Relaxed structures from a DFT study of randomly placed interstitial O atoms in CoAl (Pm-3m); 2.8 per 100 lattice sites

They can include metastable forms, forms that only their symmetry keeps from distorting, and reference structures, such as a clean host or a free molecule. Many lattices were held, and may come from another functional. Learned potentials proposed many of the starting structures, and made any amorphous part.

A periodic cell (106 Al, 106 Co and 6 O atoms), relaxed in PBEsol with the lattice free:
218
Lattice="-0.0024 -11.4639 5.6546 2.8499 -5.7369 -11.3205 14.2186 2.867 2.8231" pbc="T T T"
Al 4.254 -7.299 -9.921
Co 2.889 -11.446 -8.49
Co 5.709 -8.679 -8.47
Co 2.833 -8.639 -8.482
Co 5.671 -6.133 -8.508
Co 2.849 -5.793 -8.525
Co 8.504 -5.763 -8.504
Co 11.381 -5.731 -8.502
O 5.729 -4.308 -8.366
Al 4.312 -12.83 -7.095
Al 4.263 -10.029 -7.054
Al 7.136 -10.034 -7.069
Al 9.945 -10.032 -7.068
Al 4.233 -7.229 -7.051
Al 9.941 -7.155 -7.087
Al 12.733 -7.147 -7.052
Al 15.588 -4.375 -7.075
Al 4.251 -4.307 -7.09
Al 7.138 -4.294 -7.058
Al 9.941 -4.307 -7.094
Al 12.798 -4.301 -7.093
Al 7.147 -7.218 -7.049
O 2.931 -15.757 -5.779
Co 2.818 -13.929 -5.667
Co 5.721 -11.41 -5.665
Co 8.549 -11.429 -5.658
Co 5.708 -8.605 -5.652
Co 14.158 -8.576 -5.652
Co 5.71 -5.756 -5.68
Co 2.855 -5.732 -5.688
Co 8.53 -5.736 -5.663
Co 11.355 -5.724 -5.662
Co 2.85 -2.888 -5.653
Co 8.534 -2.859 -5.667
Co 11.368 -2.877 -5.686
Co 14.208 -2.888 -5.669
Co 5.708 -2.839 -5.655
Co 5.681 -14.274 -5.647
Co 2.832 -11.394 -5.625
Co 11.348 -11.438 -5.644
Co 2.837 -8.593 -5.638
Co 8.545 -8.597 -5.647
Co 11.344 -8.585 -5.645
Co 14.191 -5.751 -5.649
Al 4.238 -15.779 -4.274
Al 4.314 -12.812 -4.289
Al 7.155 -12.814 -4.273
Al 15.602 -9.934 -4.285
Al 4.328 -7.107 -4.293
Al 1.437 -4.318 -4.269
Al 4.304 -4.297 -4.273
Al 7.108 -4.303 -4.263
Al 9.947 -4.307 -4.262
Al 12.791 -4.314 -4.265
Al 15.641 -4.315 -4.266
Al 12.79 -1.453 -4.272
Al 15.659 -1.452 -4.286
Al 9.96 -1.441 -4.265
Al 7.044 -15.734 -4.229
Al 9.94 -15.695 -4.176
Al 9.955 -12.888 -4.25
Al 12.776 -12.824 -4.203
Al 4.275 -9.998 -4.233
Al 7.123 -10.004 -4.226
Al 9.956 -10.014 -4.233
Al 12.782 -10.008 -4.232
Al 7.125 -7.164 -4.244
Al 9.95 -7.157 -4.244
Al 12.774 -7.158 -4.237
Al 15.636 -7.165 -4.24
Co 2.849 -14.345 -2.864
Co 14.241 -14.324 -2.853
Co 5.71 -13.944 -2.85
Co 2.886 -8.232 -2.906
Co 2.89 -5.687 -2.871
Co 2.876 -2.886 -2.866
Co 8.53 -2.892 -2.861
Co 11.384 -2.909 -2.878
Co 14.223 -2.883 -2.879
Co 8.516 -14.293 -2.834
Co 11.379 -14.316 -2.834
Co 2.815 -11.818 -2.84
Co 5.702 -11.4 -2.821
Co 8.562 -11.433 -2.825
Co 11.362 -11.444 -2.822
Co 14.218 -11.434 -2.825
Co 5.699 -8.57 -2.828
Co 8.547 -8.586 -2.824
Co 11.368 -8.583 -2.823
Co 14.187 -8.566 -2.816
Co 5.723 -5.724 -2.831
Co 8.533 -5.736 -2.838
Co 11.368 -5.735 -2.837
Co 14.209 -5.732 -2.84
Co 5.707 -2.873 -2.835
O 2.84 -10.021 -2.548
Al 1.495 -4.296 -1.471
Al 15.614 -4.253 -1.471
Al 1.436 -1.5 -1.47
Al 9.982 -1.546 -1.487
Al 12.833 -1.522 -1.459
Al 9.955 -12.891 -1.423
Al 12.801 -12.9 -1.433
Al 15.63 -12.912 -1.411
Al 7.149 -12.83 -1.382
Al 1.383 -10.037 -1.371
Al 4.312 -10.017 -1.373
Al 7.122 -10.01 -1.414
Al 9.956 -10.015 -1.408
Al 12.778 -10.022 -1.413
Al 15.539 -10.019 -1.414
Al 1.474 -7.161 -1.438
Al 7.12 -7.172 -1.414
Al 9.95 -7.167 -1.416
Al 12.793 -7.157 -1.405
Al 15.632 -7.151 -1.406
Al 4.32 -7.124 -1.393
Al 4.302 -4.306 -1.429
Al 7.117 -4.308 -1.423
Al 9.947 -4.324 -1.429
Al 12.796 -4.316 -1.43
Al 4.233 -1.477 -1.449
Al 7.115 -1.441 -1.433
Al 4.267 -12.891 -1.347
Co 2.832 -11.503 0.032
Co 11.37 -11.465 -0.019
Co 14.184 -11.482 -0.003
Co 5.696 -11.446 0.019
Co 8.548 -11.442 0.006
Co 2.874 -8.569 0.029
Co 5.702 -8.598 0.018
Co 8.534 -8.599 0.012
Co 11.368 -8.59 -0.006
Co 14.2 -8.598 0.011
Co 8.512 -5.756 -0.012
Co 11.359 -5.751 -0.015
Co 2.925 -5.727 0.002
Co 5.717 -5.739 0.005
Co 14.233 -5.717 -0.019
Co 11.373 -2.965 0.007
Co 2.868 -2.915 -0.026
Co 5.705 -2.871 -0.018
Co 8.497 -2.883 -0.029
Co 14.235 -2.892 -0.009
Co 11.413 -0.417 0.02
Co 2.783 -0.072 0.018
Co 8.879 -0.105 -0.033
Co 14.23 -0.077 -0.032
Co 5.345 -0.049 0.011
O 7.118 0.419 0.016
Al 1.413 -12.919 1.42
Al 4.279 -12.9 1.417
Al 7.121 -12.88 1.421
Al 15.599 -10.09 1.439
Al 1.429 -10.026 1.42
Al 4.259 -10.032 1.422
Al 7.121 -10.038 1.427
Al 9.976 -10.028 1.423
Al 12.78 -10.036 1.411
Al 1.49 -7.178 1.446
Al 4.293 -7.16 1.426
Al 7.113 -7.176 1.423
Al 9.955 -7.166 1.41
Al 12.8 -7.151 1.408
Al 9.888 -4.357 1.371
Al 1.481 -4.3 1.444
Al 4.297 -4.319 1.411
Al 7.099 -4.307 1.404
Al 12.801 -4.342 1.389
Al 4.258 -1.544 1.408
Al 9.901 -1.516 1.438
Al 7.095 -1.437 1.412
Al 12.77 1.327 1.375
Al 9.967 1.47 1.433
Al 12.843 -1.541 1.46
Co 2.845 -11.477 2.82
Co 5.674 -11.463 2.844
Co 8.567 -11.473 2.833
Co 11.388 -11.509 2.806
Co 14.213 -11.507 2.807
Co 2.858 -8.586 2.846
Co 5.684 -8.599 2.841
Co 8.551 -8.588 2.833
Co 11.392 -8.562 2.82
Co 14.218 -8.606 2.819
Co 2.884 -5.721 2.846
Co 5.703 -5.74 2.839
Co 8.501 -5.742 2.826
Co 11.361 -5.709 2.814
Co 14.258 -5.696 2.807
Co 5.697 -2.889 2.833
Co 8.451 -2.889 2.837
Co 10.987 -2.937 2.836
Co 14.605 -2.872 2.796
Co 14.241 -0.093 2.804
Co 11.328 -0.044 2.82
Co 14.182 2.478 2.81
O 12.793 -2.82 3.031
Al 12.842 -10.055 4.195
Al 1.458 -10.032 4.216
Al 4.211 -10.011 4.246
Al 7.126 -9.971 4.188
Al 10.008 -9.995 4.223
Al 9.934 -7.098 4.216
Al 12.847 -7.1 4.209
Al 7.105 -7.164 4.263
Al 4.274 -7.144 4.251
Al 9.879 -4.326 4.29
Al 12.796 -4.298 4.254
Al 12.774 -1.406 4.287
O 11.501 -10.036 5.541
Co 14.222 -8.595 5.641
Co 14.241 -5.662 5.648
Co 5.639 -8.554 5.664
Co 8.589 -8.523 5.663
Co 11.378 -8.203 5.682
Co 11.371 -5.653 5.664
Al 12.833 -7.079 7.094

A periodic cell (106 Al, 106 Co and 6 O atoms), relaxed in PBEsol with the lattice free:
218
Lattice="-2.8285 5.734 -11.3849 2.8337 -11.4709 -5.6953 -14.1364 -2.8606 0.0017" pbc="T T T"
Al -12.708 -7.157 -15.663
Al -7.069 -4.281 -15.661
Al -4.241 -4.278 -15.674
Al -1.403 -4.285 -15.678
Al -9.906 -7.134 -15.612
Al -7.037 -7.127 -15.614
Al -4.252 -7.093 -15.62
Co -14.115 -5.729 -14.265
Co -14.123 -2.883 -14.283
Co -5.664 -2.861 -14.261
Co -2.821 -2.857 -14.271
Co -11.317 -8.578 -14.212
Co -8.474 -8.581 -14.176
Co -11.295 -5.729 -14.242
Co -8.48 -5.702 -14.222
Co -5.652 -5.682 -14.236
Co -2.81 -5.666 -14.225
Co 0.018 -5.709 -14.233
Co -11.278 -2.881 -14.249
Co -8.489 -2.87 -14.241
Al -1.362 -7.152 -12.851
Al -12.675 -4.332 -12.869
Al -1.422 -1.451 -12.864
Al -12.674 -1.383 -12.864
Al -12.728 -10.014 -12.786
Al -9.895 -10.002 -12.784
Al -9.892 -7.155 -12.8
Al -12.709 -7.148 -12.81
Al -7.076 -7.107 -12.81
Al -4.187 -7.08 -12.829
Al -9.896 -4.298 -12.811
Al -7.07 -4.29 -12.803
Al -4.264 -4.227 -12.842
Al -1.365 -4.232 -12.846
Al -7.112 -1.485 -12.848
Al -4.224 -1.47 -12.84
Al -15.574 -1.398 -12.832
Al -9.906 -1.425 -12.813
Al -7.072 1.437 -12.805
Al -4.226 1.437 -12.828
Co -14.074 -2.866 -11.759
Co -2.863 -8.946 -11.377
Co -11.317 -8.581 -11.381
Co -8.483 -8.557 -11.373
Co 0.017 -8.64 -11.376
Co -5.582 -8.233 -11.361
O -2.55 -7.147 -11.398
Co -14.103 -5.69 -11.397
Co -11.304 -5.732 -11.397
Co -8.504 -5.714 -11.382
Co -5.624 -5.661 -11.385
Co 0.019 -5.681 -11.388
Co -2.822 -5.333 -11.385
Co -11.327 -2.871 -11.414
Co -8.505 -2.884 -11.394
Co -5.667 -2.895 -11.386
Co -2.796 -2.806 -11.386
Co -5.708 -0.365 -11.392
Co -14.12 0.014 -11.398
Co -11.314 0.024 -11.379
Co -8.47 -0.016 -11.397
Co -2.82 -0.027 -11.423
Co -14.123 2.882 -11.352
Co -8.467 2.878 -11.371
Co -2.814 2.921 -11.388
Co -5.687 3.252 -11.392
O -5.421 1.444 -11.343
Co -11.306 2.82 -10.996
Al -12.732 -10.023 -9.974
Al -9.884 -10.01 -9.97
Al -7.045 -10.01 -9.986
Al -12.721 -7.154 -9.965
Al -9.895 -7.167 -9.969
Al -7.073 -7.111 -9.953
Al -12.697 -4.305 -9.957
Al -9.922 -4.298 -9.969
Al -7.067 -4.306 -9.97
O -14.354 -2.779 -9.95
Al -9.918 -1.451 -9.988
Al -12.747 -1.439 -9.97
Al -1.403 -1.43 -9.951
Al -7.063 1.434 -9.96
Al -15.541 1.452 -9.953
Al -1.457 1.491 -9.973
Al -4.258 -10.093 -9.938
Al -1.37 -7.167 -9.93
Al -4.184 -7.081 -9.933
Al -4.254 -4.237 -9.928
Al -1.355 -4.232 -9.928
Al -7.106 -1.501 -9.943
Al -4.202 -1.455 -9.932
Al -12.77 1.402 -9.901
Al -9.832 1.401 -9.916
Al -4.199 1.418 -9.912
Al -4.226 4.36 -9.928
Co -5.647 -11.442 -8.557
Co -11.309 -8.616 -8.559
Co -8.457 -8.605 -8.555
Co -5.633 -8.569 -8.57
Co -2.824 -8.614 -8.555
Co -8.48 -5.746 -8.552
Co -8.487 -2.9 -8.568
Co -8.48 -0.057 -8.562
Co -5.671 -0.05 -8.557
Co -11.312 -11.441 -8.528
Co -8.47 -11.435 -8.521
Co 0.001 -8.608 -8.546
Co -11.304 -5.776 -8.547
Co -14.112 -5.713 -8.508
Co -5.642 -5.713 -8.525
Co -2.801 -5.694 -8.54
Co -0.003 -5.747 -8.548
Co -11.34 -2.852 -8.548
Co -5.641 -2.888 -8.526
Co -2.798 -2.854 -8.507
Co -14.157 0.021 -8.502
Co -11.315 0 -8.549
Co -2.823 -0.019 -8.487
Co -8.455 2.923 -8.531
Co -5.658 2.879 -8.528
Co -2.827 2.872 -8.524
Co -14.08 -2.888 -8.143
Al -9.863 -7.23 -7.157
Al -9.849 -4.325 -7.181
Al -9.904 -1.453 -7.187
Al -9.958 1.447 -7.163
Al -7.086 1.366 -7.159
Al -9.875 -12.901 -7.111
Al -9.883 -10.036 -7.122
Al -7.027 -10.024 -7.125
Al -4.253 -10.023 -7.121
Al -1.418 -10.023 -7.124
Al 1.418 -10.023 -7.119
Al -12.75 -7.233 -7.149
Al -7.043 -7.176 -7.133
Al -4.215 -7.165 -7.134
Al -1.424 -7.174 -7.127
Al 1.411 -7.18 -7.123
Al -12.683 -4.365 -7.052
Al -7.063 -4.324 -7.119
Al -4.217 -4.306 -7.11
Al -1.399 -4.304 -7.101
Al -7.035 -1.512 -7.146
Al -4.232 -1.451 -7.103
Al -12.734 -1.325 -7.091
Al -4.239 1.382 -7.131
Al -1.431 1.454 -7.06
Al -1.413 -1.471 -7.035
O -8.59 1.438 -5.915
O -11.188 -4.306 -5.844
Co -11.292 -14.311 -5.692
Co -11.293 -11.47 -5.707
Co -8.461 -11.459 -5.696
Co -5.644 -11.443 -5.662
Co -2.84 -11.443 -5.695
Co -0.004 -11.403 -5.707
Co -11.305 -8.666 -5.707
Co -8.446 -8.621 -5.713
Co -5.638 -8.579 -5.696
Co -2.831 -8.595 -5.701
Co -0.004 -8.594 -5.711
Co -11.329 -6.135 -5.672
Co -8.469 -5.804 -5.723
Co -5.618 -5.75 -5.712
Co -0.018 -5.764 -5.698
Co -2.819 -5.739 -5.696
Co -8.474 -2.915 -5.746
Co -5.605 -2.902 -5.7
Co -2.819 -2.885 -5.676
Co 0.018 -2.917 -5.657
Co -11.362 -2.492 -5.65
Co -8.46 -0.376 -5.679
Co -5.66 -0.073 -5.689
Co -14.152 0.047 -5.665
Co -11.315 0.047 -5.674
Co -2.825 -0.02 -5.673
Co -14.115 -2.85 -5.611
Al -9.877 -10.042 -4.294
Al -7.054 -10.028 -4.281
Al -9.848 -7.233 -4.255
Al -7.05 -7.174 -4.281
Al -4.236 -7.163 -4.278
Al -1.421 -7.169 -4.283
Al 1.42 -7.181 -4.294
Al -9.941 -4.388 -4.347
Al -7.024 -4.367 -4.349
Al -4.219 -4.317 -4.258
Al -1.428 -4.313 -4.256
Al -7.002 -1.487 -4.263
Al -4.231 -1.452 -4.263
Al -1.407 -1.437 -4.258
Al -1.413 1.435 -4.254
Al -12.76 -7.234 -4.232
Al -12.753 -4.3 -4.226
Al -12.765 -1.358 -4.206
Al -9.927 -1.397 -4.213
Al -4.226 1.384 -4.25
Co -8.497 -2.983 -3.225
Co -0.02 -5.753 -2.854
Co -11.316 -5.741 -2.871
Co -8.465 -5.721 -2.874
Co -5.652 -5.742 -2.853
Co -11.315 -2.868 -2.865
Co -5.652 -2.9 -2.857
Co -2.834 -5.754 -2.835
Co -2.822 -2.855 -2.833
Co -0.009 -2.868 -2.837
Co -14.142 -2.841 -2.826
Co -5.666 -0.008 -2.835
Co -2.83 0.006 -2.85
Al -4.283 -1.391 -1.456
Al -12.7 -4.277 -1.418
Al -9.897 -4.289 -1.433
Al -7.06 -4.302 -1.413
O -8.493 -2.657 -1.422
Al -9.914 -1.4 -1.411
Al -7.056 -1.413 -1.415
Al -1.388 -1.378 -1.446

A periodic cell (106 Al, 106 Co and 6 O atoms), relaxed in PBEsol with the lattice free:
218
Lattice="-0.0116 -5.6846 11.3819 -8.5264 8.5461 5.7092 -11.3825 -8.562 -2.8514" pbc="T T T"
Al -12.807 -7.132 -1.422
Al -9.98 -7.095 -1.416
Co -11.399 -8.516 0.033
Co -14.242 -5.718 0
Co -11.4 -5.67 -0.014
Co -8.548 -5.683 0.005
Co -8.538 -2.855 -0.032
Co -5.678 -2.859 0.004
Al -12.818 -7.12 1.424
Al -15.667 -4.295 1.426
Al -12.807 -4.291 1.421
Al -9.976 -4.253 1.435
Al -7.125 -4.255 1.421
Al -4.261 -4.267 1.412
O -11.31 -2.703 1.429
Al -12.793 -1.436 1.42
Al -9.926 -1.395 1.411
Al -7.118 -1.45 1.417
Al -4.266 -1.429 1.423
Al -4.27 1.416 1.431
Al -10.043 -7.041 1.494
Al -1.454 -1.364 1.456
Co -17.041 0.041 2.534
Co -14.257 -5.727 2.831
Co -17.122 -2.896 2.784
Co -14.204 -2.888 2.832
Co -5.675 -2.855 2.84
Co -2.857 -2.838 2.848
Co -14.201 0.026 2.815
Co -8.521 -0.018 2.83
Co -5.684 -0.025 2.832
Co -5.689 2.828 2.84
Co -11.42 -8.569 2.855
Co -8.552 -8.532 2.897
Co -11.406 -5.689 2.877
Co -8.536 -5.674 2.858
Co -5.677 -5.674 2.858
Co -8.533 -2.856 2.873
Co -11.364 0.016 2.858
Co -2.865 0.015 2.858
Co -8.528 2.821 2.859
Co -11.377 -2.885 3.26
Al -15.528 -1.446 4.117
Al -12.895 -7.206 4.215
Al -15.698 -4.297 4.246
Al -9.975 1.385 4.243
Al -7.07 1.354 4.229
Al -7.11 4.249 4.244
Al -12.836 -10 4.261
Al -9.971 -9.985 4.27
Al -9.932 -7.164 4.259
Al -7.094 -7.121 4.272
Al -12.852 -4.369 4.291
Al -7.093 -4.269 4.273
Al -4.258 -4.267 4.268
Al -18.548 -1.394 4.324
Al -9.898 -1.374 4.304
Al -7.092 -1.44 4.263
Al -4.27 -1.432 4.259
Al -1.442 -1.419 4.272
Al -12.798 -1.31 4.282
O -16.991 -0.395 4.341
Al -15.641 1.421 4.302
Al -12.794 1.445 4.283
Al -4.279 1.416 4.268
Al -12.776 4.271 4.301
Al -9.947 4.272 4.287
Al -9.931 -4.337 4.367
Co -11.48 -6.084 5.596
Co -11.406 -11.407 5.673
Co -14.283 -8.594 5.683
Co -11.424 -8.623 5.661
Co -8.503 -8.57 5.686
Co -14.283 -5.719 5.687
Co -8.437 -5.728 5.673
Co -5.65 -5.697 5.684
Co -17.45 -3.006 5.719
Co -0.037 -2.852 5.719
Co -13.942 -2.829 5.707
Co -8.483 -2.833 5.7
Co -5.661 -2.847 5.687
Co -2.854 -2.849 5.689
O -15.743 -2.33 5.676
Co -8.493 -0.052 5.714
Co -5.672 -0.027 5.694
Co -2.878 -0.017 5.679
Co -14.182 0.082 5.749
Co -11.363 0.055 5.722
Co -8.5 2.455 5.676
Co -11.373 2.83 5.707
Co -5.714 2.806 5.68
Co -14.223 2.874 5.713
Co -11.371 5.733 5.705
Co -8.518 6.089 5.662
Co -11.359 -2.552 5.754
O -8.692 4.273 5.81
Co -17.134 0.157 6.087
O -11.276 -4.361 6.184
Al -9.952 -7.256 7.05
Al -12.829 -10.001 7.096
Al -9.966 -9.992 7.1
Al -12.906 -7.212 7.109
Al -7.05 -7.155 7.096
Al -15.691 -7.139 7.111
Al -4.255 -7.121 7.119
Al -15.686 -4.286 7.116
Al -7.041 -4.252 7.093
Al -4.26 -4.272 7.113
Al -1.443 -4.267 7.113
Al -7.092 -1.436 7.13
Al -4.276 -1.438 7.115
Al -4.295 1.417 7.122
Al -12.784 1.456 7.147
Al -7.181 4.206 7.065
Al -12.861 -4.29 7.166
Al -9.791 -4.142 7.175
Al -18.558 -1.436 7.186
Al -15.639 -1.371 7.232
Al -9.912 -1.38 7.18
Al -12.786 -1.346 7.191
Al -9.972 1.39 7.167
Al -7.076 1.363 7.163
Al -15.605 1.488 7.186
Al -10.008 4.277 7.171
O -10.004 -5.721 8.061
Co -11.385 -14.172 8.517
Co -11.402 -11.408 8.512
Co -8.527 -11.427 8.514
Co -14.293 -8.594 8.524
Co -11.415 -8.579 8.48
Co -5.669 -8.562 8.541
Co -8.498 -8.549 8.518
Co -17.096 -5.714 8.544
Co -14.305 -5.717 8.548
Co -5.64 -5.698 8.546
Co -2.857 -5.678 8.53
Co -17.1 -2.868 8.547
Co -2.864 -2.852 8.538
Co -5.679 -2.844 8.549
Co -5.717 2.837 8.548
Co -11.748 -5.771 8.642
Co -8.21 -5.7 8.564
Co -14.232 -2.831 8.551
Co -11.385 -2.78 8.615
Co -8.489 -2.83 8.59
Co -14.203 0.032 8.586
Co -11.368 0.029 8.594
Co -8.519 -0.003 8.583
Co -5.693 -0.026 8.559
Co -8.553 2.806 8.559
Co -11.376 2.85 8.564
Co -8.598 5.701 8.57
Al -12.862 -10.021 9.901
Al -9.919 -10.006 9.883
Al -9.927 -7.089 9.893
Al -7.119 -9.977 9.957
Al -12.926 -7.171 9.968
Al -7.067 -7.152 9.987
Al -15.685 -7.139 9.955
Al -4.268 -7.114 9.962
Al -18.504 -4.278 9.964
Al -15.661 -4.263 9.95
Al -7.069 -4.25 9.996
Al -4.274 -4.274 9.964
Al -1.44 -4.257 9.955
Al -12.84 -4.231 9.997
Al -9.97 -4.24 9.986
Al -15.646 -1.429 9.979
Al -12.797 -1.405 9.995
Al -9.948 -1.411 9.995
Al -7.106 -1.421 9.989
Al -4.288 -1.44 9.968
Al -12.784 1.437 9.992
Al -9.955 1.427 9.994
Al -7.119 1.42 9.983
Al -7.2 4.215 10.024
Al -9.964 4.272 9.981
Co -11.384 -8.591 10.99
Co -17.07 -5.683 11.335
Co -11.387 -5.686 11.348
Co -14.248 -8.584 11.37
Co -14.235 -5.698 11.384
Co -8.537 -5.691 11.355
Co -5.691 -5.698 11.399
Co -2.874 -5.671 11.389
Co -2.875 -2.86 11.377
Co -17.066 -2.839 11.383
Co -14.219 -2.831 11.396
Co -11.379 -2.819 11.419
Co -8.533 -2.844 11.397
Co -5.693 -2.849 11.401
Co -14.196 -0.007 11.401
Co -11.369 0.007 11.413
Co -8.537 0.002 11.4
Co -5.709 -0.01 11.393
Co -8.56 2.838 11.421
Co -11.37 2.853 11.403
Al -15.637 -7.169 12.754
Al -12.779 -4.264 12.805
Al -9.968 -4.273 12.8
Al -7.123 -4.277 12.804
Al -18.523 -4.241 12.766
Al -15.613 -4.237 12.762
Al -15.633 -1.43 12.822
Al -12.789 -1.419 12.832
Al -9.947 -1.419 12.831
Al -7.134 -1.427 12.817
Al -4.293 -1.432 12.813
Al -9.964 1.425 12.826
Al -7.123 1.43 12.807
Co -14.215 -2.842 14.241
Co -11.374 -2.828 14.244
Co -8.546 0.017 14.241
Co -5.713 -0.009 14.205
Co -8.556 2.876 14.216
Co -11.373 0.009 14.251
Al -9.995 1.495 15.631
Al -7.103 1.475 15.576
